Relaxed surfaces of Li3Zn2SbO6 (C2/m)

Miller indices refer to the conventional cell with roughly a = 5.3 Å, b = 9.2 Å, c = 5.3 Å, beta = 110.3°. A slab's termination, or an adsorbate's site, needn't be the most stable one. Unless it was free, the lattice is the bulk crystal's, which may come from another functional.

A (10-1) slab (15 Li, 30 O, 5 Sb and 10 Zn atoms), relaxed in r2SCAN:
60
Lattice="5.9654 0 0 0 9.0348 0 0 0 23.1276" pbc="T T F"
O 2.781 0 7.184
O 0.233 3.115 7.225
O 0.233 5.92 7.225
Li 4.225 1.351 7.293
Zn 1.514 1.473 7.277
O 2.941 3.104 7.262
Li 4.511 4.517 7.324
O 2.941 5.93 7.262
Zn 1.514 7.562 7.277
Li 4.225 7.684 7.293
O 5.875 0 7.42
Sb 1.613 4.517 7.428
Li 2.884 0 9.299
Sb 5.882 0 9.396
O 1.315 1.434 9.442
O 4.477 1.433 9.406
Zn 5.911 2.996 9.422
O 1.452 4.517 9.366
Zn 5.911 6.039 9.422
O 1.315 7.601 9.442
O 4.477 7.602 9.406
Li 2.953 2.89 9.479
Li 2.953 6.145 9.479
O 4.491 4.517 9.558
O 5.844 0 11.387
Li 1.407 1.498 11.564
Zn 4.39 1.491 11.564
O 2.998 3.089 11.552
O 5.781 3.089 11.576
Li 1.407 4.517 11.564
Sb 4.39 4.517 11.564
O 2.998 5.946 11.552
O 5.781 5.946 11.576
Li 1.407 7.537 11.564
Zn 4.39 7.544 11.564
O 2.935 0 11.741
Li 5.826 2.89 13.649
O 4.288 4.517 13.57
Li 5.826 6.145 13.649
Sb 2.897 0 13.731
O 1.499 1.434 13.686
O 4.302 1.433 13.721
Zn 2.868 2.996 13.706
Zn 2.868 6.039 13.706
O 1.499 7.601 13.686
O 4.302 7.602 13.721
Li 5.895 0 13.828
O 1.362 4.517 13.761
O 2.904 0 15.707
Sb 1.201 4.517 15.7
Li 4.555 1.351 15.834
Li 4.268 4.517 15.803
Li 4.555 7.684 15.834
O 0.033 0 15.944
Zn 1.3 1.473 15.851
O 2.581 3.115 15.903
O 5.839 3.104 15.866
O 2.581 5.92 15.903
O 5.839 5.93 15.866
Zn 1.3 7.562 15.851

A (131) slab (15 Li, 30 O, 5 Sb and 10 Zn atoms), relaxed in r2SCAN:
60
Lattice="6.689 0 0 2.6582 8.1283 0 0 0 22.9972" pbc="T T F"
O 4.514 7.292 7.048
O 7.372 2.132 7.232
O 3.604 3.5 7.211
O 5.915 4.874 7.22
Li 6.701 6.815 7.24
Zn 0.204 0.226 7.289
Li 2.578 1.715 7.259
Zn 5.542 2.777 7.288
Li 7.877 4.089 7.327
O 2.148 5.895 7.269
O 4.853 0.65 7.365
Sb 4.047 5.433 7.355
Sb 4.72 0.674 9.342
O 2.823 1.326 9.339
Li 0.705 2.097 9.306
O 4.039 5.427 9.314
O 6.614 0.006 9.412
O 5.299 2.579 9.407
Zn 3.388 3.378 9.408
Li 6.03 4.833 9.422
Zn 8.673 6.106 9.357
O 6.731 6.913 9.372
O 1.376 4.067 9.501
Li 4.614 7.509 9.52
O 4.663 0.66 11.359
Li 0 0 11.499
Zn 2.67 1.35 11.489
O 0.739 2.168 11.523
Li 5.346 2.701 11.493
O 3.22 3.418 11.508
Sb 1.329 4.064 11.499
O 6.127 4.71 11.49
Li 4.001 5.428 11.504
O 8.608 5.961 11.474
Zn 6.677 6.779 11.508
O 4.684 7.468 11.638
Li 4.733 0.62 13.477
O 7.972 4.061 13.496
O 2.616 1.216 13.625
Zn 0.674 2.022 13.64
Li 3.317 3.296 13.575
Zn 5.959 4.751 13.589
O 4.048 5.549 13.59
O 2.734 8.122 13.585
O 5.309 2.701 13.683
Li 8.642 6.031 13.691
O 6.524 6.803 13.658
Sb 4.627 7.454 13.655
Sb 5.301 2.695 15.643
O 4.494 7.478 15.632
O 7.199 2.233 15.728
Li 1.47 4.039 15.67
Zn 3.805 5.352 15.709
Li 6.769 6.413 15.738
Zn 9.143 7.902 15.709
Li 2.647 1.313 15.757
O 3.432 3.254 15.778
O 5.743 4.629 15.786
O 1.976 5.996 15.765
O 4.833 0.836 15.949

A (11-1) slab (9 Li, 18 O, 3 Sb and 6 Zn atoms), relaxed in r2SCAN:
36
Lattice="5.2236 0 0 1.7353 5.7075 0 0 0 25.6061" pbc="T T F"
O 1.946 2.558 7.215
Zn 3.502 3.478 7.733
Li 2.902 0.759 7.86
O 5.065 4.462 8.238
O 4.495 1.739 8.393
Sb 0.876 2.822 8.828
Li 5.18 0.012 9.243
O 1.717 1.123 9.579
O 2.427 3.879 9.56
Li 4.262 4.887 10.209
Zn 3.471 2.096 10.264
O 5.258 3.047 10.677
O 4.284 0.264 11.009
Zn 0.856 1.311 11.517
Li 1.679 4.097 11.5
O 2.646 2.208 12.203
O 3.554 5.22 12.208
Sb 3.457 0.478 12.803
Li 4.325 3.332 12.803
O 5.096 1.444 13.398
O 6.004 4.456 13.403
Li 1.748 2.566 14.106
Zn 2.57 5.353 14.089
O 2.631 0.692 14.597
O 3.392 3.617 14.929
Zn 5.179 4.568 15.342
Li 4.388 1.777 15.397
O 0.999 2.785 16.046
O 1.71 5.541 16.027
Li 1.735 0.944 16.364
Sb 2.551 3.842 16.778
O 4.156 4.924 17.213
O 3.585 2.202 17.368
Li 4.013 0.197 17.746
Zn 5.148 3.186 17.874
O 1.48 4.106 18.391

A (110) slab (18 Li, 36 O, 6 Sb and 12 Zn atoms), relaxed in r2SCAN:
72
Lattice="6.689 0 0 -0.0659 7.9695 0 0 0 27.2481" pbc="T T F"
Li 6.51 0.562 7.484
O 4.64 0.757 7.711
O 1.093 4.686 7.661
Zn 2.833 1.302 7.963
Zn 6.007 5.257 7.997
O 0.996 1.803 8.122
O 4.201 5.838 8.279
Li 2.182 6.084 8.56
Li 5.116 2.408 8.883
O 6.555 7.076 8.916
O 3.257 2.981 9.045
Sb 1.325 3.466 9.178
Sb 4.641 7.471 9.281
O 6.102 3.906 9.632
O 2.734 7.906 9.608
Li 4.034 4.596 10.008
Li 0.841 0.529 10.062
O 1.901 5.051 10.304
O 5.256 1.092 10.377
Zn 0.01 5.752 10.741
Zn 3.306 1.768 10.795
O 1.342 2.39 10.912
O 4.726 6.386 10.98
Li 6.066 2.849 11.432
Li 2.675 6.868 11.469
O 4.014 3.427 11.945
O 0.662 7.404 11.927
Zn 2.007 4.039 12.137
Zn 5.398 0.067 12.189
O 3.436 0.758 12.604
O 0.083 4.745 12.592
Li 1.346 1.217 12.945
Li 4.673 5.205 12.878
O 5.955 1.816 13.3
O 2.569 5.799 13.29
Sb 4.053 2.356 13.624
Sb 0.676 6.341 13.624
O 2.152 2.896 13.949
O 5.471 6.882 13.958
Li 0.071 3.495 14.303
Li 3.368 7.476 14.37
O 4.67 3.954 14.644
O 1.269 7.936 14.656
Zn 6.099 0.672 15.111
Zn 2.708 4.644 15.06
O 4.093 1.285 15.303
O 0.689 5.277 15.321
Li 2.041 1.862 15.816
Li 5.366 5.813 15.779
O 0.075 2.321 16.336
O 3.315 6.295 16.268
Zn 4.8 2.944 16.453
Zn 1.341 6.929 16.507
O 2.851 3.62 16.871
O 6.139 7.63 16.944
Li 4.072 0.115 17.241
Li 0.577 4.182 17.186
O 2.005 0.805 17.616
O 5.306 4.775 17.64
Sb 3.4 5.21 17.967
Sb 0.092 1.246 18.07
O 4.849 1.73 18.203
O 1.486 5.606 18.332
Li 2.99 2.303 18.365
Li 5.858 6.598 18.688
O 3.839 6.843 18.969
O 0.422 2.909 19.126
Zn 5.273 3.41 19.286
Zn 2.033 7.424 19.251
O 3.466 3.955 19.537
O 0.324 0.025 19.587
Li 1.596 4.15 19.765
